Relaxed structures from a DFT study of Sn on Si's site at the C core of the basal 90° Shockley partial in SiC (P63mc)

They can include metastable forms and reference structures, such as a clean host or a free molecule. Learned potentials proposed many of the starting structures, and made any amorphous part.

The defect in the dipole's cell (C448Si447Sn, charge -2), relaxed in r2SCAN:
896
Lattice="19.5527 -20.1928 -1.5565 17.7566 20.1928 1.5522 0 0 12.3107" pbc="T T T"
C 8.883 -5.489 -0.052
Si 8.856 -2.34 -0.105
C 17.572 -17.964 -0.012
Si 19.365 -17.343 -0.006
C 19.451 -15.449 -0.008
Si 15.939 -14.792 -0.011
Si 21.243 -14.827 -0.008
C 15.969 -12.902 -0.011
C 21.282 -12.922 -0.011
Si 14.206 -12.268 -0.012
Si 19.513 -12.288 -0.011
Si 24.854 -12.316 -0.017
C 14.204 -10.396 -0.014
C 19.521 -10.396 -0.012
C 24.865 -10.4 -0.014
Si 12.428 -9.778 -0.014
Si 17.742 -9.762 -0.013
Si 23.085 -9.758 -0.012
Si 28.434 -9.763 -0.016
C 12.41 -7.907 -0.019
C 17.722 -7.872 -0.013
C 23.077 -7.846 -0.012
C 28.442 -7.831 -0.009
Si 8.884 -7.334 -0.03
Si 14.168 -7.268 -0.016
Si 19.49 -7.24 -0.013
Si 24.859 -7.2 -0.01
Si 30.234 -7.207 -0.017
C 14.127 -5.397 -0.016
C 19.44 -5.352 -0.013
C 24.831 -5.287 -0.006
C 30.259 -5.289 -0.021
Si 5.405 -4.811 -0.008
Si 10.627 -4.816 -0.034
Si 15.871 -4.742 -0.015
Si 21.204 -4.707 -0.014
Si 32.079 -4.69 -0.011
Si 26.62 -4.62 0.029
C 10.601 -2.971 -0.041
C 5.476 -2.932 0.002
C 15.78 -2.858 -0.011
C 21.095 -2.812 -0.017
C 32.158 -2.784 -0.016
Si 3.78 -2.238 0.023
Si 13.982 -2.245 -0.017
Si 19.273 -2.198 -0.014
Si 24.647 -2.117 0.008
Si 30.373 -2.108 -0.029
C 13.815 -0.372 0.021
C 19.077 -0.313 -0.012
C 35.999 -0.304 -0.003
C 26.567 -2.685 0.089
C 4.026 -0.353 0.083
Si 5.956 0.204 0.14
Si 27.175 0.539 0.368
Si 9.306 0.189 1.283
C 8.037 -3.077 1.435
Si 25.087 0.535 1.399
C 20.219 -17.98 1.538
Si 22.031 -17.367 1.544
C 22.115 -15.467 1.534
C 16.804 -15.43 1.528
Si 23.92 -14.857 1.527
Si 18.583 -14.807 1.528
C 13.327 -12.879 1.528
C 18.622 -12.911 1.527
C 23.952 -12.941 1.525
Si 16.856 -12.277 1.526
Si 22.179 -12.298 1.527
C 11.55 -10.406 1.525
C 16.859 -10.395 1.525
C 22.191 -10.395 1.527
C 27.54 -10.41 1.523
Si 9.773 -9.799 1.524
Si 15.083 -9.768 1.525
Si 20.409 -9.762 1.527
Si 25.761 -9.758 1.525
C 9.763 -7.938 1.515
C 15.062 -7.888 1.522
C 20.393 -7.862 1.526
C 25.763 -7.833 1.528
Si 11.522 -7.301 1.519
Si 16.823 -7.251 1.524
Si 22.168 -7.227 1.527
Si 27.549 -7.19 1.534
C 6.242 -5.472 1.529
C 11.495 -5.44 1.515
C 16.774 -5.369 1.524
C 22.122 -5.332 1.527
C 27.557 -5.269 1.545
Si 8.017 -4.892 1.486
Si 13.23 -4.768 1.519
Si 18.527 -4.724 1.525
Si 23.894 -4.677 1.53
Si 29.384 -4.657 1.532
C 13.151 -2.887 1.524
C 18.421 -2.833 1.525
C 23.783 -2.783 1.532
C 29.453 -2.759 1.532
Si 11.359 -2.287 1.507
Si 16.612 -2.214 1.527
Si 21.946 -2.176 1.527
Si 33.112 -2.173 1.528
C 16.418 -0.33 1.547
C 21.708 -0.293 1.524
C 33.352 -0.28 1.501
Si 19.908 0.328 1.53
Si 35.154 0.336 1.526
Si 29.924 0.396 1.523
C 8.965 2.106 1.454
C 19.741 2.22 1.533
C 24.919 2.387 1.547
Si 16.178 2.819 1.542
Si 21.48 2.865 1.533
Si 31.857 2.897 1.544
C 5.244 4.689 1.544
C 10.694 4.657 1.528
C 16.082 4.714 1.536
C 21.406 4.75 1.541
C 31.921 4.782 1.543
Si 7.058 5.297 1.515
Si 12.474 5.309 1.53
Si 17.847 5.355 1.538
Si 23.154 5.405 1.549
Si 28.43 5.462 1.547
C 7.076 7.227 1.53
C 12.447 7.228 1.536
C 17.805 7.251 1.541
C 23.124 7.283 1.547
C 28.429 7.325 1.542
Si 10.656 7.855 1.538
Si 16.017 7.868 1.54
Si 21.346 7.888 1.543
Si 26.654 7.921 1.548
C 10.66 9.777 1.543
C 16.009 9.765 1.543
C 21.33 9.763 1.543
C 26.645 9.779 1.54
Si 14.231 10.402 1.543
Si 19.559 10.396 1.543
Si 24.87 10.389 1.542
C 14.25 12.31 1.547
C 19.569 12.285 1.546
C 24.866 12.253 1.54
Si 16.039 12.929 1.547
Si 21.346 12.899 1.546
C 21.382 14.777 1.55
C 2.874 -2.876 1.553
Si 6.363 -2.367 1.558
Si 27.662 -2.093 1.606
C 11.124 -0.423 1.564
C 1.326 -0.319 1.559
Si 3.141 0.295 1.576
Si 14.585 0.28 1.561
C 3.334 2.189 1.564
C 14.428 2.179 1.554
C 30.083 2.29 1.557
Si 10.766 2.737 1.55
Si 5.166 2.778 1.562
Si 26.668 2.993 1.599
C 26.671 4.848 1.572
C 16.091 14.823 1.551
Si 17.888 15.449 1.553
C 17.994 17.344 1.561
Si 16.25 17.994 1.555
C 28.156 -0.239 1.737
C 6.708 -0.54 1.822
C 8.248 -0.539 2.595
Si 8.788 -2.363 2.942
C 8.875 -5.496 3.04
Si 10.609 -4.823 3.048
Si 24.689 -2.121 3.04
C 24.424 -0.238 2.995
C 30.816 -0.249 3.014
Si 22.569 0.36 3.041
Si 7.944 2.714 2.993
C 7.952 4.643 3.039
C 17.564 -17.963 3.067
Si 19.357 -17.341 3.071
C 19.447 -15.446 3.069
Si 15.949 -14.779 3.067
Si 21.238 -14.823 3.069
C 15.976 -12.894 3.067
C 21.279 -12.919 3.066
Si 14.209 -12.27 3.067
Si 19.51 -12.287 3.067
Si 24.856 -12.316 3.06
C 14.206 -10.399 3.065
C 19.519 -10.395 3.066
C 24.867 -10.4 3.064
Si 12.43 -9.784 3.062
Si 17.741 -9.764 3.065
Si 23.085 -9.759 3.065
Si 28.434 -9.764 3.064
C 12.414 -7.917 3.054
C 17.72 -7.873 3.064
C 23.078 -7.847 3.065
C 28.442 -7.832 3.073
Si 8.883 -7.342 3.055
Si 14.169 -7.273 3.058
Si 19.489 -7.241 3.064
Si 24.86 -7.202 3.066
Si 30.234 -7.207 3.075
C 14.129 -5.4 3.055
C 19.438 -5.353 3.064
C 24.834 -5.291 3.066
C 30.26 -5.289 3.083
Si 5.402 -4.821 3.078
Si 15.87 -4.74 3.061
Si 21.202 -4.709 3.065
Si 32.085 -4.697 3.074
Si 26.623 -4.623 3.074
C 5.473 -2.95 3.1
C 10.562 -2.942 3.054
C 15.77 -2.85 3.064
C 21.089 -2.817 3.064
C 32.177 -2.802 3.079
C 26.576 -2.689 3.076
Si 3.772 -2.251 3.095
Si 13.968 -2.242 3.064
Si 19.27 -2.199 3.064
Si 30.41 -2.112 3.069
C 3.949 -0.353 3.126
C 13.71 -0.362 3.117
C 19.069 -0.315 3.062
C 35.987 -0.302 3.078
Si 11.81 0.211 3.147
Si 0.492 0.319 3.098
Si 17.267 0.311 3.069
Si 32.558 0.362 3.052
C 6.057 2.126 3.088
C 11.674 2.117 3.103
C 17.099 2.205 3.073
C 22.369 2.246 3.074
C 32.706 2.257 3.076
C 27.53 2.379 3.146
Si 13.466 2.773 3.08
Si 18.843 2.843 3.071
Si 24.08 2.931 3.097
Si 34.481 2.872 3.077
Si 29.279 3.002 3.092
C 13.386 4.679 3.073
C 18.754 4.731 3.075
C 24.039 4.802 3.098
C 29.303 4.853 3.082
Si 9.762 5.272 3.062
Si 15.164 5.331 3.075
Si 20.51 5.374 3.079
Si 25.789 5.448 3.106
Si 31.072 5.441 3.082
C 9.76 7.208 3.075
C 15.127 7.238 3.078
C 20.47 7.262 3.081
C 25.775 7.312 3.091
Si 7.979 7.856 3.071
Si 13.335 7.856 3.077
Si 18.688 7.878 3.08
Si 23.998 7.906 3.085
Si 29.312 7.926 3.082
C 13.334 9.767 3.082
C 18.674 9.764 3.082
C 23.985 9.77 3.081
Si 11.555 10.418 3.081
Si 16.9 10.398 3.082
Si 22.211 10.389 3.082
C 11.568 12.344 3.085
C 16.917 12.296 3.085
C 22.212 12.264 3.084
Si 18.698 12.917 3.086
Si 23.986 12.865 3.08
Si 13.366 12.95 3.084
C 18.746 14.805 3.091
C 13.408 14.851 3.086
Si 20.534 15.426 3.092
Si 15.218 15.466 3.089
C 15.32 17.365 3.091
Si 18.903 17.978 3.102
Si 5.749 0.23 3.185
Si 27.878 0.566 3.441
Si 8.316 0.199 4.353
C 8.044 -3.017 4.531
Si 29.968 0.543 4.471
C 8.791 2.077 4.527
C 20.213 -17.977 4.607
Si 22.022 -17.359 4.612
C 22.112 -15.462 4.606
C 16.802 -15.433 4.607
Si 23.916 -14.85 4.601
Si 18.582 -14.808 4.609
C 13.325 -12.887 4.607
C 18.621 -12.912 4.607
C 23.95 -12.937 4.599
Si 16.857 -12.278 4.607
Si 22.178 -12.297 4.604
C 11.552 -10.407 4.603
C 16.859 -10.395 4.605
C 22.19 -10.395 4.604
C 27.539 -10.411 4.601
Si 9.775 -9.806 4.602
Si 15.083 -9.768 4.603
Si 20.409 -9.761 4.604
Si 25.761 -9.758 4.603
C 9.767 -7.949 4.592
C 15.061 -7.887 4.6
C 20.394 -7.86 4.603
C 25.761 -7.832 4.606
Si 11.527 -7.316 4.589
Si 16.822 -7.251 4.601
Si 22.171 -7.224 4.604
Si 27.544 -7.181 4.612
C 6.25 -5.469 4.609
C 11.505 -5.459 4.58
C 16.773 -5.369 4.6
C 22.13 -5.327 4.603
C 27.535 -5.245 4.624
Si 8.017 -4.87 4.572
Si 13.243 -4.79 4.596
Si 18.527 -4.725 4.602
Si 23.906 -4.671 4.603
Si 29.338 -4.606 4.608
C 2.873 -2.869 4.633
C 13.179 -2.914 4.6
C 18.419 -2.834 4.602
C 23.818 -2.768 4.594
C 29.336 -2.631 4.604
Si 11.402 -2.364 4.616
Si 6.365 -2.302 4.633
Si 16.614 -2.214 4.601
Si 21.959 -2.174 4.595
Si 33.122 -2.174 4.609
C 1.339 -0.318 4.647
C 16.429 -0.329 4.604
C 21.715 -0.294 4.569
C 33.35 -0.282 4.607
Si 14.61 0.286 4.611
Si 19.917 0.328 4.586
Si 35.148 0.338 4.618
Si 25.127 0.387 4.596
C 3.354 2.188 4.643
C 14.422 2.181 4.606
C 19.745 2.221 4.605
C 24.966 2.285 4.629
C 30.141 2.392 4.621
Si 10.691 2.672 4.596
Si 5.199 2.776 4.641
Si 16.18 2.822 4.607
Si 21.478 2.866 4.61
Si 31.891 2.939 4.617
C 10.658 4.618 4.607
C 5.252 4.687 4.624
C 16.085 4.715 4.612
C 21.406 4.752 4.617
C 26.668 4.835 4.648
C 31.941 4.811 4.619
Si 7.065 5.288 4.597
Si 12.457 5.288 4.61
Si 17.85 5.356 4.614
Si 23.149 5.418 4.625
Si 28.43 5.451 4.631
C 7.079 7.221 4.608
C 12.439 7.215 4.614
C 17.806 7.252 4.618
C 23.121 7.291 4.624
C 28.429 7.318 4.623
Si 10.654 7.85 4.612
Si 16.018 7.868 4.616
Si 21.345 7.891 4.621
Si 26.655 7.918 4.626
C 10.659 9.773 4.618
C 16.009 9.765 4.619
C 21.329 9.765 4.621
C 26.646 9.775 4.617
Si 14.231 10.403 4.619
Si 19.558 10.396 4.621
Si 24.869 10.385 4.62
C 24.865 12.25 4.618
C 14.25 12.312 4.622
C 19.568 12.284 4.624
Si 16.039 12.929 4.624
Si 21.344 12.896 4.624
C 16.09 14.824 4.627
C 21.379 14.773 4.63
Si 17.887 15.45 4.63
C 17.991 17.347 4.638
Si 16.245 17.994 4.633
Si 27.383 -2.065 4.672
C 6.561 -0.407 4.738
Si 3.163 0.295 4.677
Si 26.674 2.975 4.674
C 11.017 -0.538 4.813
C 26.901 -0.233 4.797
C 9.475 -0.56 5.553
Si 8.969 -2.388 5.996
C 17.571 -17.964 6.143
Si 19.363 -17.343 6.149
C 19.451 -15.448 6.147
Si 15.939 -14.792 6.145
Si 21.242 -14.826 6.148
C 15.97 -12.903 6.144
C 21.282 -12.921 6.145
Si 14.207 -12.269 6.144
Si 19.512 -12.288 6.144
Si 24.853 -12.316 6.139
C 14.205 -10.398 6.142
C 19.52 -10.395 6.143
C 24.865 -10.4 6.142
Si 12.429 -9.783 6.142
Si 17.742 -9.763 6.142
Si 23.085 -9.758 6.143
Si 28.434 -9.763 6.14
C 12.412 -7.913 6.137
C 17.721 -7.872 6.14
C 23.077 -7.846 6.143
C 28.442 -7.831 6.146
Si 8.883 -7.351 6.128
Si 14.17 -7.275 6.14
Si 19.49 -7.24 6.141
Si 24.859 -7.2 6.145
Si 30.234 -7.207 6.138
C 8.887 -5.509 6.105
C 14.131 -5.403 6.139
C 19.441 -5.352 6.14
C 24.832 -5.287 6.149
C 30.259 -5.289 6.134
Si 10.642 -4.885 6.137
Si 5.403 -4.814 6.145
Si 15.874 -4.744 6.141
Si 21.205 -4.707 6.14
Si 32.079 -4.69 6.144
C 10.651 -3.062 6.14
C 15.782 -2.856 6.142
C 21.098 -2.813 6.136
C 32.158 -2.784 6.139
Si 13.991 -2.249 6.143
Si 19.278 -2.198 6.137
Si 30.372 -2.107 6.126
C 13.812 -0.362 6.15
C 19.092 -0.313 6.132
C 24.245 -0.262 6.1
C 35.992 -0.304 6.149
C 30.637 -0.215 6.078
Si 17.283 0.312 6.136
Si 22.502 0.35 6.122
Si 32.491 0.372 6.125
C 11.708 2.119 6.102
C 17.104 2.206 6.14
C 22.359 2.245 6.146
Si 7.96 2.711 6.113
Si 13.486 2.788 6.134
Si 18.848 2.842 6.145
C 7.959 4.642 6.136
C 13.394 4.688 6.147
Si 9.764 5.277 6.145
Si 15.169 5.336 6.15
C 9.76 7.211 6.149
Si 7.979 7.857 6.149
Si 26.62 -4.62 6.184
C 5.473 -2.933 6.154
C 26.568 -2.685 6.244
Si 3.777 -2.24 6.177
Si 24.648 -2.117 6.163
C 4.025 -0.348 6.238
Si 12.001 0.22 6.188
Si 0.478 0.322 6.168
C 6.088 2.14 6.199
C 32.694 2.258 6.156
C 27.519 2.355 6.225
Si 24.074 2.935 6.151
Si 34.477 2.869 6.159
Si 29.271 2.95 6.175
C 18.757 4.731 6.153
C 24.036 4.803 6.157
C 29.296 4.822 6.168
Si 20.511 5.374 6.156
Si 25.788 5.445 6.18
Si 31.065 5.429 6.16
C 15.13 7.241 6.154
C 20.471 7.262 6.159
C 25.774 7.311 6.167
Si 13.337 7.857 6.153
Si 18.689 7.878 6.157
Si 23.998 7.904 6.163
Si 29.313 7.926 6.159
C 13.336 9.766 6.156
C 18.674 9.765 6.159
C 23.985 9.768 6.16
Si 11.557 10.414 6.157
Si 16.9 10.398 6.159
Si 22.212 10.39 6.16
C 11.574 12.333 6.161
C 16.916 12.297 6.162
C 22.214 12.266 6.162
Si 13.368 12.948 6.163
Si 18.698 12.918 6.164
Si 23.99 12.865 6.159
C 13.413 14.848 6.167
C 18.745 14.806 6.168
Si 20.533 15.429 6.17
Si 15.22 15.465 6.167
C 15.324 17.363 6.171
Si 18.901 17.979 6.181
Si 5.915 0.238 6.313
Si 27.175 0.539 6.524
Si 9.431 0.186 7.415
C 8.063 -3.031 7.539
Si 8.027 -4.872 7.626
Si 25.086 0.535 7.555
C 8.985 2.088 7.593
Si 10.792 2.745 7.629
C 20.218 -17.981 7.692
Si 22.03 -17.368 7.697
C 22.114 -15.468 7.689
C 16.804 -15.431 7.684
Si 23.92 -14.859 7.685
Si 18.584 -14.808 7.685
C 13.328 -12.879 7.683
C 18.622 -12.911 7.683
C 23.952 -12.942 7.681
Si 16.857 -12.278 7.682
Si 22.179 -12.299 7.683
C 11.551 -10.407 7.683
C 16.86 -10.396 7.681
C 22.191 -10.396 7.682
C 27.538 -10.405 7.678
Si 9.774 -9.801 7.683
Si 15.084 -9.77 7.681
Si 20.409 -9.762 7.682
Si 25.76 -9.756 7.681
C 9.765 -7.941 7.673
C 15.063 -7.889 7.679
C 20.393 -7.863 7.681
C 25.762 -7.832 7.684
Si 11.528 -7.313 7.684
Si 16.824 -7.253 7.679
Si 22.168 -7.227 7.682
Si 27.549 -7.19 7.689
C 6.251 -5.462 7.68
C 11.508 -5.459 7.687
C 16.778 -5.372 7.678
C 22.122 -5.332 7.682
C 27.557 -5.269 7.7
Si 13.241 -4.778 7.68
Si 18.531 -4.726 7.679
Si 23.894 -4.677 7.685
Si 29.384 -4.657 7.687
C 2.865 -2.877 7.701
C 13.177 -2.896 7.683
C 18.43 -2.835 7.676
C 23.783 -2.783 7.687
C 29.453 -2.759 7.688
Si 6.365 -2.36 7.697
Si 11.398 -2.31 7.672
Si 16.628 -2.215 7.679
Si 21.946 -2.176 7.681
Si 33.111 -2.173 7.683
C 11.204 -0.437 7.706
C 1.309 -0.319 7.704
C 16.461 -0.33 7.671
C 21.709 -0.294 7.678
C 33.351 -0.28 7.656
Si 3.113 0.301 7.72
Si 14.656 0.287 7.679
Si 19.91 0.327 7.684
Si 35.152 0.336 7.681
Si 29.925 0.396 7.679
C 3.324 2.195 7.704
C 14.448 2.185 7.662
C 19.742 2.22 7.688
C 30.083 2.29 7.713
C 24.919 2.386 7.704
Si 5.154 2.796 7.699
Si 16.191 2.826 7.675
Si 21.48 2.865 7.689
Si 31.857 2.896 7.7
C 5.24 4.7 7.694
C 10.698 4.66 7.68
C 16.088 4.719 7.688
C 21.407 4.75 7.697
C 26.67 4.848 7.728
C 31.921 4.782 7.699
Si 7.057 5.297 7.673
Si 12.479 5.314 7.69
Si 17.851 5.358 7.691
Si 23.154 5.405 7.705
Si 28.43 5.462 7.703
C 7.075 7.227 7.685
C 12.448 7.231 7.693
C 17.808 7.254 7.695
C 23.124 7.282 7.703
C 28.43 7.325 7.698
Si 10.656 7.857 7.688
Si 16.019 7.87 7.694
Si 21.347 7.888 7.699
Si 26.654 7.919 7.704
C 10.66 9.778 7.694
C 16.01 9.766 7.697
C 21.331 9.764 7.699
C 26.646 9.776 7.697
Si 14.231 10.403 7.696
Si 19.559 10.396 7.699
Si 24.869 10.384 7.698
C 24.865 12.247 7.696
C 14.25 12.31 7.701
C 19.569 12.285 7.702
Si 16.038 12.929 7.702
Si 21.346 12.898 7.701
C 16.089 14.823 7.706
C 21.381 14.776 7.705
Si 17.885 15.448 7.708
C 17.988 17.343 7.714
Si 16.245 17.994 7.709
Si 27.662 -2.093 7.761
Si 26.668 2.993 7.755
C 6.731 -0.527 7.923
C 28.156 -0.239 7.893
C 8.273 -0.536 8.672
C 11.818 2.079 9.05
Si 8.803 -2.348 9.09
Si 7.886 2.682 9.129
C 17.567 -17.964 9.223
Si 19.361 -17.343 9.228
C 19.449 -15.448 9.225
Si 15.95 -14.779 9.223
Si 21.241 -14.826 9.226
C 15.977 -12.894 9.222
C 21.281 -12.922 9.222
Si 14.209 -12.27 9.223
Si 19.512 -12.288 9.222
Si 24.858 -12.319 9.216
C 14.206 -10.399 9.221
C 19.52 -10.396 9.221
C 24.867 -10.401 9.22
Si 12.431 -9.783 9.222
Si 17.742 -9.764 9.221
Si 23.086 -9.76 9.221
Si 28.433 -9.762 9.22
C 12.417 -7.918 9.219
C 17.721 -7.873 9.219
C 23.077 -7.847 9.221
C 28.441 -7.83 9.229
Si 8.883 -7.328 9.208
Si 14.172 -7.272 9.217
Si 19.489 -7.241 9.22
Si 24.859 -7.201 9.222
Si 30.234 -7.207 9.23
C 8.876 -5.475 9.187
C 14.136 -5.401 9.215
C 19.439 -5.353 9.22
C 24.834 -5.29 9.222
C 30.261 -5.289 9.239
Si 5.401 -4.819 9.226
Si 10.616 -4.804 9.209
Si 15.877 -4.743 9.218
Si 21.202 -4.709 9.22
Si 32.085 -4.698 9.23
Si 26.623 -4.622 9.229
C 5.467 -2.952 9.23
C 10.569 -2.925 9.199
C 15.794 -2.858 9.216
C 21.09 -2.817 9.219
C 32.178 -2.802 9.235
C 26.575 -2.689 9.232
Si 3.765 -2.251 9.237
Si 14.004 -2.24 9.222
Si 19.272 -2.2 9.22
Si 24.688 -2.121 9.196
Si 30.411 -2.112 9.225
C 3.913 -0.355 9.248
C 13.856 -0.365 9.197
C 19.069 -0.316 9.217
C 35.985 -0.303 9.233
C 24.421 -0.238 9.152
C 30.816 -0.249 9.17
Si 12.017 0.2 9.232
Si 17.268 0.309 9.223
Si 22.565 0.359 9.198
Si 32.559 0.362 9.208
C 6.012 2.128 9.208
C 17.091 2.204 9.223
C 22.366 2.246 9.231
C 32.707 2.256 9.232
Si 13.516 2.787 9.198
Si 18.839 2.842 9.226
Si 34.482 2.872 9.234
Si 29.279 3.002 9.248
C 7.953 4.627 9.19
C 13.4 4.692 9.226
C 18.754 4.731 9.23
C 29.303 4.853 9.238
Si 9.76 5.295 9.212
Si 15.171 5.339 9.23
Si 20.509 5.374 9.234
Si 31.072 5.44 9.237
C 9.753 7.226 9.217
C 15.133 7.245 9.233
C 20.47 7.262 9.237
C 25.774 7.312 9.247
Si 7.976 7.863 9.225
Si 13.34 7.864 9.233
Si 18.689 7.878 9.235
Si 23.998 7.906 9.242
Si 29.313 7.925 9.238
C 13.335 9.773 9.235
C 18.674 9.765 9.237
C 23.985 9.769 9.238
Si 11.554 10.418 9.235
Si 16.9 10.399 9.237
Si 22.213 10.391 9.238
C 11.568 12.345 9.239
C 16.916 12.297 9.24
C 22.215 12.268 9.239
Si 18.697 12.917 9.241
Si 23.99 12.87 9.235
Si 13.365 12.95 9.239
C 18.744 14.804 9.245
C 13.407 14.851 9.241
Si 20.531 15.425 9.245
Si 15.218 15.466 9.244
C 15.319 17.365 9.246
Si 5.704 0.235 9.279
Si 0.489 0.318 9.253
C 27.53 2.378 9.302
Si 24.078 2.93 9.253
C 24.038 4.801 9.254
Si 25.788 5.447 9.262
Si 18.895 17.978 9.253
Si 27.878 0.566 9.597
Si 8.238 0.135 10.571
Si 29.969 0.543 10.627
C 9.766 -7.938 10.745
Si 11.525 -7.298 10.748
C 11.502 -5.438 10.74
Si 8.012 -4.848 10.722
C 8.028 -3.001 10.668
C 13.175 -2.903 10.747
Si 11.395 -2.228 10.742
C 11.331 -0.419 10.745
C 21.708 -0.294 10.728
Si 19.906 0.326 10.748
C 8.568 1.998 10.686
Sn 10.643 2.547 10.741
C 20.22 -17.98 10.767
Si 22.031 -17.367 10.773
C 22.115 -15.468 10.764
C 16.802 -15.433 10.762
Si 23.921 -14.86 10.758
Si 18.583 -14.809 10.764
C 13.324 -12.885 10.762
C 18.622 -12.912 10.762
C 23.953 -12.943 10.755
Si 16.857 -12.277 10.762
Si 22.18 -12.299 10.759
C 11.55 -10.405 10.759
C 16.859 -10.395 10.761
C 22.191 -10.396 10.76
C 27.537 -10.407 10.755
Si 9.774 -9.798 10.757
Si 15.083 -9.767 10.759
Si 20.41 -9.762 10.76
Si 25.76 -9.756 10.758
C 15.062 -7.886 10.758
C 20.394 -7.861 10.759
C 25.76 -7.83 10.762
Si 16.823 -7.252 10.758
Si 22.171 -7.224 10.76
Si 27.544 -7.181 10.767
C 6.248 -5.463 10.76
C 16.776 -5.372 10.758
C 22.129 -5.327 10.759
C 27.535 -5.245 10.779
Si 13.241 -4.767 10.75
Si 18.528 -4.725 10.759
Si 23.906 -4.67 10.759
Si 29.338 -4.606 10.764
C 2.877 -2.87 10.785
C 18.423 -2.835 10.759
C 23.816 -2.767 10.75
C 29.336 -2.631 10.76
Si 6.34 -2.298 10.766
Si 16.619 -2.216 10.761
Si 21.957 -2.174 10.752
Si 33.123 -2.174 10.766
Si 27.383 -2.065 10.827
C 6.44 -0.422 10.794
C 1.339 -0.32 10.799
C 16.437 -0.332 10.766
C 33.352 -0.282 10.763
Si 3.168 0.286 10.83
Si 14.614 0.275 10.769
Si 35.151 0.337 10.775
Si 25.126 0.386 10.752
C 3.35 2.181 10.796
C 14.418 2.177 10.764
C 19.735 2.219 10.764
C 24.966 2.285 10.785
C 30.142 2.393 10.776
Si 5.191 2.761 10.795
Si 16.174 2.818 10.765
Si 21.472 2.865 10.767
Si 31.891 2.939 10.773
Si 26.674 2.975 10.829
C 5.252 4.678 10.779
C 16.086 4.714 10.768
C 10.66 4.756 10.758
C 21.403 4.751 10.773
C 26.668 4.835 10.804
C 31.941 4.811 10.774
Si 7.067 5.279 10.752
Si 12.464 5.312 10.764
Si 17.849 5.355 10.77
Si 23.147 5.418 10.781
Si 28.429 5.452 10.786
C 7.082 7.219 10.762
C 12.451 7.234 10.769
C 17.807 7.252 10.773
C 23.12 7.291 10.78
C 28.429 7.319 10.779
Si 10.654 7.85 10.768
Si 16.02 7.87 10.773
Si 21.344 7.891 10.777
Si 26.655 7.92 10.783
C 10.659 9.775 10.773
C 16.01 9.767 10.775
C 21.329 9.766 10.777
C 26.645 9.777 10.774
Si 14.231 10.405 10.775
Si 19.558 10.396 10.777
Si 24.87 10.389 10.775
C 14.25 12.313 10.778
C 19.568 12.284 10.779
C 24.867 12.256 10.773
Si 16.039 12.93 10.779
Si 21.344 12.897 10.779
C 16.089 14.824 10.782
C 21.378 14.773 10.782
Si 17.887 15.45 10.785
C 17.991 17.347 10.792
Si 16.244 17.994 10.788
C 26.9 -0.233 10.952
C 8.799 -0.569 12.088
C 30.637 -0.215 12.234
C 24.243 -0.262 12.255
Si 11.976 0.193 12.313
Si 0.49 0.319 12.327
Si 17.258 0.309 12.309
Si 22.5 0.35 12.278
Si 32.492 0.372 12.281
C 17.088 2.203 12.308
C 22.357 2.245 12.301
C 32.695 2.258 12.311
Si 7.902 2.687 12.29
Si 13.504 2.781 12.321
Si 18.837 2.839 12.306
Si 24.073 2.935 12.306
Si 34.478 2.869 12.315
Si 29.271 2.95 12.33
C 7.957 4.634 12.29
C 13.394 4.688 12.303
C 18.753 4.729 12.31
C 24.036 4.803 12.312
C 29.296 4.823 12.324
Si 9.76 5.296 12.303
Si 15.167 5.336 12.305
Si 20.509 5.372 12.313
Si 25.788 5.446 12.335
Si 31.065 5.43 12.315
C 9.754 7.227 12.316
C 15.132 7.242 12.31
C 20.469 7.261 12.315
C 25.774 7.311 12.323
Si 7.977 7.862 12.305
Si 13.34 7.862 12.308
Si 18.688 7.877 12.313
Si 23.998 7.906 12.319
Si 29.312 7.927 12.315
C 13.337 9.77 12.314
C 18.674 9.764 12.315
C 23.985 9.77 12.315
Si 11.556 10.413 12.313
Si 16.899 10.398 12.315
Si 22.213 10.392 12.315
C 11.574 12.333 12.317
C 16.916 12.297 12.318
C 22.215 12.268 12.317
Si 13.368 12.947 12.319
Si 18.698 12.918 12.319
Si 23.99 12.872 12.314
C 13.414 14.848 12.323
C 18.746 14.807 12.323
Si 20.535 15.429 12.325
Si 15.221 15.465 12.323
C 15.326 17.363 12.327
Si 18.904 17.978 12.336
C 6.063 2.12 12.368
C 11.8 2.074 12.449
C 27.52 2.355 12.38
